Relaxed structures: Pnma Cr3C(010) on Im-3m Mo(110)

3 cells of Cr3C(010) on 10 of Mo(110), with [101] along [3-31]; the film is strained by +1.7% and −0.9% in the plane and −0.5% along its normal. The learned potential PET-MAD placed the film on the substrate, for up to three pairs of terminations. DFT then relaxed up to 6 Å on each side of the interface, with the rest of the substrate held and the rest of the film rigid, and the same atoms of each slab alone.

The interface (24 C, 72 Cr and 60 Mo atoms), relaxed in r2SCAN+rVV10:
156
Lattice="-4.5449 5.142 0 -9.0899 -5.142 0 0 0 38.4" pbc="T T F"
Mo -8.182 -3.854 6.978
Mo -11.818 -1.283 6.978
Mo -9.091 -1.283 6.978
Mo -6.364 -1.283 6.978
Mo -3.637 -1.283 6.978
Mo -10 1.288 6.978
Mo -7.273 1.288 6.978
Mo -4.546 1.288 6.978
Mo -1.819 1.288 6.978
Mo -5.455 3.859 6.978
Mo -9.999 -2.571 9.098
Mo -7.272 -2.571 9.098
Mo -4.545 -2.571 9.098
Mo -10.908 0 9.098
Mo -8.181 0 9.098
Mo -5.454 0 9.098
Mo -2.727 0 9.098
Mo 0 0 9.098
Mo -6.363 2.571 9.098
Mo -3.636 2.571 9.098
Mo -8.181 -3.857 11.324
Mo -11.817 -1.286 11.324
Mo -9.09 -1.286 11.324
Mo -6.363 -1.286 11.324
Mo -3.636 -1.286 11.324
Mo -9.999 1.285 11.324
Mo -7.272 1.285 11.324
Mo -4.545 1.285 11.324
Mo -1.818 1.285 11.324
Mo -5.454 3.856 11.324
Mo -9.995 -2.571 13.543
Mo -7.27 -2.571 13.543
Mo -10.907 0 13.545
Mo -8.179 0.001 13.549
Mo -2.724 -0.001 13.543
Mo -3.636 2.566 13.538
Mo -4.546 5.135 13.543
Mo -4.545 -2.567 13.551
Mo -5.451 -0.001 13.556
Mo -6.367 2.569 13.551
Mo -8.184 -3.853 15.743
Mo -5.456 3.838 15.748
Mo -11.801 -1.292 15.754
Mo -9.104 -1.293 15.759
Mo -6.363 -1.28 15.762
Mo -3.637 -1.294 15.787
Mo -10.004 1.273 15.761
Mo -7.271 1.289 15.78
Mo -4.544 1.265 15.755
Mo -1.824 1.283 15.75
Mo -9.065 -5.077 17.883
Mo -7.236 -2.539 17.925
Mo -8.207 -0.005 17.934
Mo -3.601 2.58 17.901
Mo -4.631 -2.591 17.969
Mo -10.924 -0.062 18.049
Mo -2.681 -0.084 17.991
Mo -9.996 -2.624 18.06
Mo -5.486 0.087 18.073
Mo -6.362 2.585 18.084
Cr -7.845 -3.766 19.924
Cr -8.893 -1.208 19.92
Cr -7.545 1.339 19.917
Cr -3.17 1.358 19.939
Cr -4.33 3.911 19.928
Cr -4.075 -1.202 19.951
Cr -6.492 -1.513 20.347
Cr -10.04 0.999 20.309
Cr -11.117 -1.638 20.47
Cr -0.959 0.935 20.526
Cr -5.438 0.969 20.601
Cr -6.488 3.527 20.621
C -6.767 -3.157 21.699
Cr -8.685 -2.41 21.835
C -5.163 -0.654 21.81
C -9.812 -0.603 21.766
Cr -12.346 0.148 21.83
Cr -7.897 0.133 21.831
C -2.242 1.937 21.843
Cr -8.722 2.683 21.841
Cr -3.283 0.133 21.913
C -6.847 1.911 21.887
Cr -4.129 2.704 21.884
C -5.135 4.505 21.878
Cr -6.427 -1.644 22.995
Cr -10.153 0.938 23.004
Cr -10.956 -1.642 23.061
Cr -5.588 0.899 23.081
Cr -1.02 0.927 23.076
Cr -6.405 3.484 23.095
Cr -7.85 -3.467 23.845
Cr -8.697 -0.896 23.841
Cr -4.155 -0.915 23.847
Cr -7.853 1.657 23.845
Cr -3.304 1.669 23.86
Cr -4.144 4.241 23.856
C -9.109 -4.473 25.086
Cr -10.119 -2.7 25.088
Cr -5.574 -2.7 25.088
C -7.439 -1.904 25.091
Cr -10.973 -0.128 25.091
Cr -6.428 -0.128 25.091
Cr -1.884 -0.128 25.091
C -9.109 0.669 25.086
C -4.564 0.669 25.086
Cr -5.574 2.442 25.088
C -7.439 3.238 25.091
C -2.894 3.238 25.091
Cr -7.825 -3.479 26.351
Cr -8.724 -0.907 26.352
Cr -4.179 -0.907 26.352
Cr -7.825 1.663 26.351
Cr -3.28 1.663 26.351
Cr -4.179 4.235 26.352
Cr -10.996 -1.666 27.088
Cr -6.451 -1.666 27.088
Cr -10.094 0.909 27.091
Cr -5.55 0.909 27.091
Cr -1.005 0.909 27.091
Cr -6.451 3.476 27.088
C -6.857 -3.248 28.338
C -9.688 -0.678 28.342
C -5.143 -0.678 28.342
C -6.857 1.894 28.338
C -2.312 1.894 28.338
C -5.143 4.464 28.342
Cr -8.681 -2.418 28.389
Cr -12.411 0.154 28.39
Cr -7.866 0.154 28.39
Cr -3.321 0.154 28.39
Cr -8.681 2.724 28.389
Cr -4.137 2.724 28.389
Cr -10.953 -1.673 29.568
Cr -6.408 -1.673 29.568
Cr -10.139 0.902 29.566
Cr -5.594 0.902 29.566
Cr -1.049 0.902 29.566
Cr -6.408 3.469 29.568
Cr -7.841 -3.507 30.466
Cr -8.712 -0.934 30.463
Cr -4.167 -0.934 30.463
Cr -7.841 1.635 30.466
Cr -3.296 1.635 30.466
Cr -4.167 4.208 30.463
C -9.232 -4.444 31.432
C -11.867 -1.874 31.431
C -7.322 -1.874 31.431
C -9.232 0.698 31.432
C -4.687 0.698 31.432
C -7.322 3.268 31.431
Cr -10.086 -2.654 31.457
Cr -5.541 -2.654 31.457
Cr -11.012 -0.082 31.453
Cr -6.467 -0.082 31.453
Cr -1.922 -0.082 31.453
Cr -5.541 2.488 31.457

The strained slab of Pnma Cr3C(010) alone (24 C and 72 Cr atoms), relaxed in r2SCAN+rVV10:
96
Lattice="-4.5449 5.142 0 -9.0899 -5.142 0 0 0 25.6" pbc="T T F"
Cr -8.964 -1.027 7.034
Cr -4.402 -1.047 7.045
Cr -7.587 1.535 7.038
Cr -3.043 1.562 7.037
Cr -4.416 4.091 7.034
Cr -7.61 -3.575 7.052
Cr -11.043 -1.633 7.707
Cr -6.49 -1.626 7.718
Cr -10.051 0.931 7.706
Cr -5.503 0.924 7.713
Cr -0.961 0.913 7.703
Cr -6.495 3.497 7.708
Cr -8.682 -2.424 8.882
Cr -12.404 0.145 8.879
Cr -7.861 0.144 8.88
Cr -3.308 0.145 8.88
Cr -8.682 2.713 8.883
Cr -4.134 2.714 8.884
C -6.826 -3.24 8.998
C -9.715 -0.67 8.997
C -5.159 -0.673 9.003
C -6.827 1.897 8.995
C -2.274 1.901 8.991
C -5.166 4.465 8.997
Cr -10.97 -1.674 10.187
Cr -6.426 -1.672 10.189
Cr -10.119 0.896 10.189
Cr -5.569 0.896 10.19
Cr -1.026 0.894 10.187
Cr -6.425 3.466 10.187
Cr -7.858 -3.482 10.953
Cr -8.678 -0.91 10.954
Cr -4.131 -0.911 10.953
Cr -7.856 1.659 10.956
Cr -3.31 1.658 10.955
Cr -4.131 4.231 10.953
C -9.104 -4.486 12.209
Cr -10.114 -2.712 12.211
Cr -5.569 -2.712 12.211
C -7.433 -1.917 12.214
Cr -10.968 -0.14 12.213
Cr -6.423 -0.14 12.213
Cr -1.878 -0.14 12.213
C -9.104 0.656 12.209
C -4.559 0.656 12.209
Cr -5.569 2.43 12.211
C -7.433 3.225 12.214
C -2.888 3.225 12.214
Cr -7.82 -3.491 13.474
Cr -8.719 -0.92 13.475
Cr -4.174 -0.92 13.475
Cr -7.82 1.651 13.474
Cr -3.275 1.651 13.474
Cr -4.174 4.222 13.475
Cr -10.991 -1.679 14.21
Cr -6.446 -1.679 14.21
Cr -10.089 0.896 14.213
Cr -5.544 0.896 14.213
Cr -0.999 0.896 14.213
Cr -6.446 3.463 14.21
C -6.852 -3.26 15.461
Cr -8.676 -2.43 15.511
C -9.683 -0.69 15.464
C -5.138 -0.69 15.464
Cr -12.405 0.142 15.513
Cr -7.86 0.142 15.513
Cr -3.315 0.142 15.513
C -6.852 1.882 15.461
C -2.307 1.882 15.461
Cr -8.676 2.712 15.511
Cr -4.131 2.712 15.511
C -5.138 4.452 15.464
Cr -10.947 -1.685 16.69
Cr -6.402 -1.685 16.69
Cr -10.134 0.889 16.688
Cr -5.589 0.889 16.688
Cr -1.044 0.889 16.688
Cr -6.402 3.457 16.69
Cr -7.835 -3.519 17.588
Cr -8.706 -0.947 17.585
Cr -4.161 -0.947 17.585
Cr -7.835 1.623 17.588
Cr -3.29 1.623 17.588
Cr -4.161 4.195 17.585
C -9.226 -4.457 18.554
Cr -10.081 -2.666 18.579
Cr -5.536 -2.666 18.579
C -11.862 -1.886 18.553
C -7.317 -1.886 18.553
Cr -11.006 -0.095 18.575
Cr -6.461 -0.095 18.575
Cr -1.917 -0.095 18.575
C -9.226 0.685 18.554
C -4.681 0.685 18.554
Cr -5.536 2.476 18.579
C -7.317 3.256 18.553

The interface (24 C, 72 Cr and 60 Mo atoms), relaxed in r2SCAN+rVV10:
156
Lattice="-4.5449 5.142 0 -9.0899 -5.142 0 0 0 38.4" pbc="T T F"
Mo -8.182 -3.854 6.841
Mo -11.818 -1.283 6.841
Mo -9.091 -1.283 6.841
Mo -6.364 -1.283 6.841
Mo -3.637 -1.283 6.841
Mo -10 1.288 6.841
Mo -7.273 1.288 6.841
Mo -4.546 1.288 6.841
Mo -1.819 1.288 6.841
Mo -5.455 3.859 6.841
Mo -9.999 -2.571 8.962
Mo -7.272 -2.571 8.962
Mo -4.545 -2.571 8.962
Mo -10.908 0 8.962
Mo -8.181 0 8.962
Mo -5.454 0 8.962
Mo -2.727 0 8.962
Mo 0 0 8.962
Mo -6.363 2.571 8.962
Mo -3.636 2.571 8.962
Mo -8.181 -3.857 11.187
Mo -11.817 -1.286 11.187
Mo -9.09 -1.286 11.187
Mo -6.363 -1.286 11.187
Mo -3.636 -1.286 11.187
Mo -9.999 1.285 11.187
Mo -7.272 1.285 11.187
Mo -4.545 1.285 11.187
Mo -1.818 1.285 11.187
Mo -5.454 3.856 11.187
Mo -9.094 -5.136 13.412
Mo -10.002 -2.57 13.417
Mo -7.277 -2.57 13.411
Mo -10.911 -0.002 13.423
Mo -8.182 0.002 13.4
Mo -5.459 0 13.402
Mo -2.725 0.002 13.414
Mo -9.091 2.569 13.398
Mo -6.362 2.576 13.407
Mo -3.636 2.576 13.41
Mo -11.826 -1.268 15.628
Mo -9.095 -1.301 15.639
Mo -6.362 -1.291 15.596
Mo -3.625 -1.265 15.609
Mo -10.01 1.268 15.618
Mo -7.273 1.284 15.602
Mo -4.545 1.299 15.612
Mo -1.84 1.29 15.634
Mo -5.467 3.85 15.634
Mo -8.176 -3.847 15.652
Mo -4.513 -2.528 17.689
Mo -10.078 -2.56 17.808
Mo -8.155 -0.051 17.77
Mo -0.045 0.023 17.759
Mo -5.448 0.089 17.762
Mo -3.614 2.594 17.826
Mo -6.406 2.535 17.922
Mo -7.231 -2.572 17.982
Mo -2.726 -0.081 17.975
Mo -10.94 0.072 17.967
Cr -9.312 -1.201 19.692
Cr -4.398 1.348 19.748
Cr -8.818 1.385 19.749
Cr -8.516 -3.863 19.75
Cr -5.074 -1.208 19.792
Cr -5.104 3.934 19.81
Cr -11.606 -1.781 20.342
Cr -6.692 0.746 20.486
Cr -2.011 0.753 20.497
Cr -11.04 0.679 20.747
Cr -7.303 3.286 20.659
Cr -7.258 -1.873 20.8
C -9.968 -2.766 20.912
C -3.739 -0.145 20.948
C -5.49 -2.759 21.02
C -12.833 -0.29 21.017
C -5.561 2.352 21.017
C -8.329 -0.158 21.08
Cr -8.742 -3.775 22.141
Cr -4.137 1.464 22.131
Cr -9.614 -1.181 22.162
Cr -5.049 -1.126 22.162
Cr -8.734 1.445 22.21
Cr -5.152 4.009 22.167
Cr -11.854 -0.439 22.835
Cr -2.762 -0.392 22.819
Cr -6.492 2.139 22.842
Cr -1.946 2.164 22.795
Cr -6.485 -2.979 22.863
Cr -7.283 -0.404 22.858
C -7.718 -4.007 24.119
Cr -8.741 -2.216 24.118
Cr -4.186 -2.196 24.131
C -10.624 -1.431 24.133
C -6.065 -1.415 24.144
Cr -9.594 0.35 24.131
Cr -5.03 0.367 24.108
Cr -0.522 0.362 24.124
C -3.154 1.159 24.13
Cr -4.209 2.928 24.116
C -6.099 3.715 24.136
C -7.722 1.151 24.153
Cr -6.447 -2.991 25.384
Cr -11.891 -0.42 25.386
Cr -7.346 -0.42 25.386
Cr -2.801 -0.42 25.386
Cr -6.448 2.151 25.384
Cr -1.903 2.151 25.384
Cr -8.717 -3.746 26.124
Cr -9.618 -1.179 26.121
Cr -5.073 -1.179 26.121
Cr -8.717 1.396 26.124
Cr -4.172 1.396 26.124
Cr -5.073 3.963 26.121
C -9.995 -2.745 27.394
C -5.45 -2.745 27.394
Cr -11.868 -1.927 27.375
Cr -7.323 -1.927 27.375
C -12.883 -0.174 27.396
C -8.338 -0.174 27.396
C -3.793 -0.174 27.396
Cr -11.014 0.644 27.373
Cr -6.469 0.644 27.373
Cr -1.924 0.644 27.373
C -5.45 2.397 27.394
Cr -7.323 3.215 27.375
Cr -8.72 -3.745 28.645
Cr -9.615 -1.173 28.645
Cr -5.07 -1.173 28.645
Cr -8.72 1.397 28.645
Cr -4.175 1.397 28.645
Cr -5.07 3.969 28.645
Cr -6.457 -3.035 29.419
Cr -11.882 -0.465 29.422
Cr -7.337 -0.465 29.422
Cr -2.792 -0.465 29.422
Cr -6.457 2.107 29.419
Cr -1.912 2.107 29.419
C -7.818 -3.986 30.623
C -10.517 -1.417 30.624
C -5.972 -1.417 30.624
C -7.818 1.156 30.623
C -3.273 1.156 30.623
C -5.972 3.725 30.624
Cr -8.748 -2.244 30.717
Cr -4.204 -2.244 30.717
Cr -9.588 0.329 30.716
Cr -5.043 0.329 30.716
Cr -0.498 0.329 30.716
Cr -4.204 2.898 30.717
Cr -6.389 -3.117 31.611
Cr -11.947 -0.546 31.61
Cr -7.402 -0.546 31.61
Cr -2.857 -0.546 31.61
Cr -6.389 2.025 31.611
Cr -1.845 2.025 31.611

The strained slab of Pnma Cr3C(010) alone (24 C and 72 Cr atoms), relaxed in r2SCAN+rVV10:
96
Lattice="-4.5449 5.142 0 -9.0899 -5.142 0 0 0 25.6" pbc="T T F"
Cr -8.767 -3.696 6.87
Cr -9.578 -1.133 6.868
Cr -5.033 -1.133 6.868
Cr -8.767 1.446 6.87
Cr -4.222 1.446 6.87
Cr -5.033 4.009 6.868
Cr -11.877 -1.931 7.814
Cr -7.332 -1.931 7.814
Cr -11.022 0.643 7.815
Cr -6.477 0.643 7.815
Cr -1.932 0.643 7.815
Cr -7.332 3.211 7.814
C -10.101 -2.751 7.932
C -5.556 -2.751 7.932
C -12.797 -0.18 7.93
C -8.252 -0.18 7.93
C -3.708 -0.18 7.93
C -5.556 2.391 7.932
Cr -8.748 -3.72 9.149
Cr -9.604 -1.148 9.148
Cr -5.06 -1.148 9.148
Cr -8.748 1.422 9.149
Cr -4.204 1.422 9.149
Cr -5.06 3.994 9.148
Cr -6.465 -2.976 9.897
Cr -11.887 -0.404 9.896
Cr -7.342 -0.404 9.896
Cr -2.797 -0.404 9.896
Cr -6.465 2.166 9.897
Cr -1.92 2.166 9.897
C -7.725 -3.982 11.164
Cr -8.752 -2.216 11.174
Cr -4.207 -2.216 11.174
C -10.631 -1.41 11.165
C -6.086 -1.41 11.165
Cr -9.603 0.356 11.175
Cr -5.058 0.356 11.175
Cr -0.513 0.356 11.175
C -7.725 1.16 11.164
C -3.18 1.16 11.164
Cr -4.207 2.926 11.174
C -6.086 3.732 11.165
Cr -6.456 -2.982 12.431
Cr -11.899 -0.411 12.432
Cr -7.354 -0.411 12.432
Cr -2.809 -0.411 12.432
Cr -6.456 2.16 12.431
Cr -1.911 2.16 12.431
Cr -8.725 -3.737 13.171
Cr -9.626 -1.17 13.168
Cr -5.081 -1.17 13.168
Cr -8.725 1.405 13.171
Cr -4.18 1.405 13.171
Cr -5.081 3.972 13.168
C -10.004 -2.736 14.44
C -5.459 -2.736 14.44
Cr -11.876 -1.918 14.421
Cr -7.331 -1.918 14.421
C -12.891 -0.165 14.442
C -8.346 -0.165 14.442
C -3.801 -0.165 14.442
Cr -11.022 0.653 14.419
Cr -6.477 0.653 14.419
Cr -1.932 0.653 14.419
C -5.459 2.406 14.44
Cr -7.331 3.224 14.421
Cr -8.728 -3.735 15.691
Cr -9.623 -1.164 15.691
Cr -5.078 -1.164 15.691
Cr -8.728 1.407 15.691
Cr -4.184 1.407 15.691
Cr -5.078 3.978 15.691
Cr -6.465 -3.026 16.465
Cr -11.89 -0.456 16.468
Cr -7.345 -0.456 16.468
Cr -2.8 -0.456 16.468
Cr -6.465 2.116 16.465
Cr -1.92 2.116 16.465
C -7.826 -3.977 17.67
C -10.525 -1.408 17.67
C -5.98 -1.408 17.67
C -7.826 1.165 17.67
C -3.281 1.165 17.67
C -5.98 3.734 17.67
Cr -8.757 -2.235 17.764
Cr -4.212 -2.235 17.764
Cr -9.596 0.338 17.763
Cr -5.051 0.338 17.763
Cr -0.506 0.338 17.763
Cr -4.212 2.907 17.764
Cr -6.398 -3.108 18.657
Cr -11.955 -0.537 18.656
Cr -7.41 -0.537 18.656
Cr -2.865 -0.537 18.656
Cr -6.398 2.034 18.657
Cr -1.853 2.034 18.657

The interface (24 C, 72 Cr and 60 Mo atoms), relaxed in r2SCAN+rVV10:
156
Lattice="-4.5449 5.142 0 -9.0899 -5.142 0 0 0 38.4" pbc="T T F"
Mo -8.182 -3.854 6.946
Mo -11.818 -1.283 6.946
Mo -9.091 -1.283 6.946
Mo -6.364 -1.283 6.946
Mo -3.637 -1.283 6.946
Mo -10 1.288 6.946
Mo -7.273 1.288 6.946
Mo -4.546 1.288 6.946
Mo -1.819 1.288 6.946
Mo -5.455 3.859 6.946
Mo -9.999 -2.571 9.066
Mo -7.272 -2.571 9.066
Mo -4.545 -2.571 9.066
Mo -10.908 0 9.066
Mo -8.181 0 9.066
Mo -5.454 0 9.066
Mo -2.727 0 9.066
Mo 0 0 9.066
Mo -6.363 2.571 9.066
Mo -3.636 2.571 9.066
Mo -8.181 -3.857 11.292
Mo -11.817 -1.286 11.292
Mo -9.09 -1.286 11.292
Mo -6.363 -1.286 11.292
Mo -3.636 -1.286 11.292
Mo -9.999 1.285 11.292
Mo -7.272 1.285 11.292
Mo -4.545 1.285 11.292
Mo -1.818 1.285 11.292
Mo -5.454 3.856 11.292
Mo -9.091 -5.138 13.499
Mo -9.998 -2.571 13.497
Mo -7.263 -2.569 13.514
Mo -4.544 -2.568 13.525
Mo -10.904 -0.007 13.502
Mo -8.176 0 13.521
Mo -5.455 -0.005 13.522
Mo -2.729 -0.002 13.521
Mo -6.37 2.569 13.519
Mo -3.646 2.562 13.517
Mo -8.188 -3.852 15.692
Mo -11.824 -1.3 15.673
Mo -9.06 -1.291 15.716
Mo -3.634 -1.269 15.744
Mo -9.981 1.303 15.729
Mo -4.548 1.288 15.738
Mo -1.824 1.276 15.735
Mo -5.473 3.848 15.739
Mo -6.385 -1.292 15.777
Mo -7.28 1.258 15.751
Mo -10.002 -2.493 17.826
Mo -10.899 0.026 17.762
Mo -13.575 -0.033 17.863
Mo -5.446 -0.004 17.889
Mo -6.426 2.542 17.9
Mo -9.051 2.579 17.959
Mo -3.649 2.608 18.026
Mo -7.33 -2.686 18.134
Mo -2.728 0.099 18.087
Mo -8.225 -0.086 18.283
C -11.997 0.645 19.588
C -8.814 -1.924 19.822
Cr -9.568 -3.829 19.866
Cr -6.093 -1.314 19.897
C -6.751 0.497 19.861
Cr -10.001 1.26 19.935
Cr -5.754 3.833 19.86
Cr -10.737 -1.183 19.965
Cr -4.918 1.3 19.963
C -4.42 -2.16 20.081
C -2.188 0.388 20.14
C -3.958 3.087 20.124
Cr -7.402 2.102 20.644
Cr -7.474 -2.979 20.957
Cr -3.684 -0.539 20.962
Cr -8.265 -0.393 20.98
Cr -2.739 2.009 21.135
Cr -12.744 -0.409 21.162
Cr -9.625 -2.286 21.875
Cr -5.936 0.282 21.891
Cr -5.06 2.786 21.938
Cr -5.079 -2.382 21.957
Cr -1.355 0.176 21.969
Cr -10.454 0.306 21.992
Cr -8.122 1.049 23.049
Cr -7.338 3.539 23.026
Cr -8.145 -4.108 23.15
Cr -11.859 -1.573 23.142
Cr -7.325 -1.544 23.073
C -4.645 -0.761 23.103
C -9.131 -0.725 23.129
Cr -3.618 0.991 23.098
C -1.735 1.799 23.148
C -6.327 -3.305 23.234
C -6.28 1.806 23.217
C -4.601 4.378 23.182
Cr -9.568 -2.313 24.389
Cr -5.024 -2.304 24.426
Cr -10.394 0.246 24.427
Cr -5.89 0.23 24.416
Cr -1.34 0.237 24.42
Cr -5.027 2.818 24.423
Cr -7.266 -3.067 25.154
Cr -12.713 -0.501 25.151
Cr -8.168 -0.501 25.151
Cr -3.623 -0.501 25.151
Cr -7.266 2.074 25.154
Cr -2.721 2.075 25.154
Cr -9.565 -3.848 26.414
C -8.551 -2.073 26.413
C -4.006 -2.073 26.413
Cr -10.416 -1.277 26.418
Cr -5.871 -1.277 26.418
C -11.43 0.498 26.417
C -6.885 0.498 26.417
C -2.341 0.498 26.417
Cr -9.565 1.294 26.414
Cr -5.02 1.294 26.414
C -4.006 3.069 26.413
Cr -5.871 3.865 26.418
Cr -7.272 -3.066 27.642
Cr -12.708 -0.495 27.644
Cr -8.163 -0.495 27.644
Cr -3.618 -0.495 27.644
Cr -7.272 2.076 27.642
Cr -2.727 2.076 27.642
Cr -9.548 -2.339 28.425
Cr -5.003 -2.339 28.425
Cr -10.431 0.234 28.427
Cr -5.886 0.234 28.427
Cr -1.341 0.234 28.427
Cr -5.003 2.803 28.425
Cr -8.148 -4.145 29.701
C -6.239 -3.35 29.658
Cr -11.829 -1.576 29.698
Cr -7.284 -1.576 29.698
C -9.19 -0.776 29.652
C -4.645 -0.776 29.652
Cr -8.148 0.997 29.701
Cr -3.603 0.997 29.701
C -6.239 1.792 29.658
C -1.694 1.792 29.658
Cr -7.284 3.566 29.698
C -4.645 4.366 29.652
Cr -9.451 -2.371 30.934
Cr -4.906 -2.371 30.934
Cr -10.526 0.186 30.935
Cr -5.981 0.186 30.935
Cr -1.436 0.186 30.935
Cr -4.906 2.771 30.934
Cr -7.171 -2.693 31.514
Cr -12.806 -0.122 31.516
Cr -8.261 -0.122 31.516
Cr -3.716 -0.122 31.516
Cr -7.172 2.449 31.514
Cr -2.627 2.449 31.514

The strained slab of Pnma Cr3C(010) alone (24 C and 72 Cr atoms), relaxed in r2SCAN+rVV10:
96
Lattice="-4.5449 5.142 0 -9.0899 -5.142 0 0 0 25.6" pbc="T T F"
Cr -9.564 -3.873 7.028
Cr -10.472 -1.303 7.029
Cr -5.927 -1.303 7.029
Cr -9.564 1.269 7.028
Cr -5.019 1.269 7.028
Cr -5.927 3.839 7.029
C -8.697 -2.1 7.06
C -4.152 -2.1 7.06
C -11.339 0.469 7.059
C -6.794 0.469 7.059
C -2.249 0.47 7.059
C -4.152 3.042 7.06
Cr -7.344 -3.08 8.047
Cr -12.694 -0.507 8.048
Cr -8.149 -0.507 8.048
Cr -3.604 -0.507 8.048
Cr -7.344 2.062 8.047
Cr -2.799 2.062 8.047
Cr -9.633 -2.327 8.935
Cr -5.088 -2.327 8.935
Cr -10.399 0.245 8.934
Cr -5.854 0.245 8.934
Cr -1.309 0.245 8.934
Cr -5.088 2.815 8.935
Cr -8.155 -4.115 10.129
Cr -11.875 -1.545 10.126
Cr -7.33 -1.545 10.126
Cr -2.785 -1.545 10.126
Cr -8.155 1.027 10.129
Cr -3.61 1.027 10.129
C -6.319 -3.326 10.189
C -9.165 -0.754 10.186
C -4.621 -0.754 10.186
C -6.319 1.816 10.189
C -1.774 1.816 10.189
C -4.621 4.388 10.186
Cr -9.601 -2.321 11.439
Cr -5.056 -2.321 11.439
Cr -10.427 0.249 11.441
Cr -5.882 0.249 11.441
Cr -1.337 0.249 11.441
Cr -5.056 2.821 11.439
Cr -7.288 -3.071 12.174
Cr -12.735 -0.504 12.171
Cr -8.19 -0.504 12.171
Cr -3.645 -0.504 12.171
Cr -7.288 2.071 12.174
Cr -2.743 2.071 12.174
Cr -9.587 -3.852 13.433
C -8.573 -2.077 13.433
C -4.028 -2.076 13.433
Cr -10.438 -1.281 13.437
Cr -5.893 -1.281 13.437
C -11.452 0.495 13.437
C -6.907 0.495 13.437
C -2.362 0.495 13.437
Cr -9.587 1.29 13.433
Cr -5.042 1.29 13.433
C -4.028 3.065 13.433
Cr -5.893 3.861 13.437
Cr -7.294 -3.07 14.662
Cr -12.73 -0.498 14.663
Cr -8.185 -0.498 14.663
Cr -3.64 -0.498 14.663
Cr -7.294 2.072 14.662
Cr -2.749 2.072 14.662
Cr -9.57 -2.342 15.444
Cr -5.025 -2.342 15.444
Cr -10.452 0.23 15.446
Cr -5.908 0.23 15.446
Cr -1.363 0.231 15.446
Cr -5.025 2.8 15.444
Cr -8.17 -4.148 16.72
C -6.26 -3.353 16.677
Cr -11.851 -1.579 16.717
Cr -7.306 -1.579 16.717
C -9.212 -0.78 16.672
C -4.667 -0.78 16.672
Cr -8.17 0.994 16.72
Cr -3.625 0.994 16.72
C -6.26 1.789 16.677
C -1.716 1.789 16.677
Cr -7.306 3.563 16.717
C -4.667 4.362 16.672
Cr -9.473 -2.375 17.954
Cr -4.928 -2.375 17.954
Cr -10.548 0.183 17.954
Cr -6.003 0.183 17.954
Cr -1.458 0.183 17.954
Cr -4.928 2.767 17.954
Cr -7.193 -2.696 18.533
Cr -12.828 -0.125 18.535
Cr -8.283 -0.125 18.535
Cr -3.738 -0.125 18.535
Cr -7.193 2.446 18.533
Cr -2.648 2.446 18.533
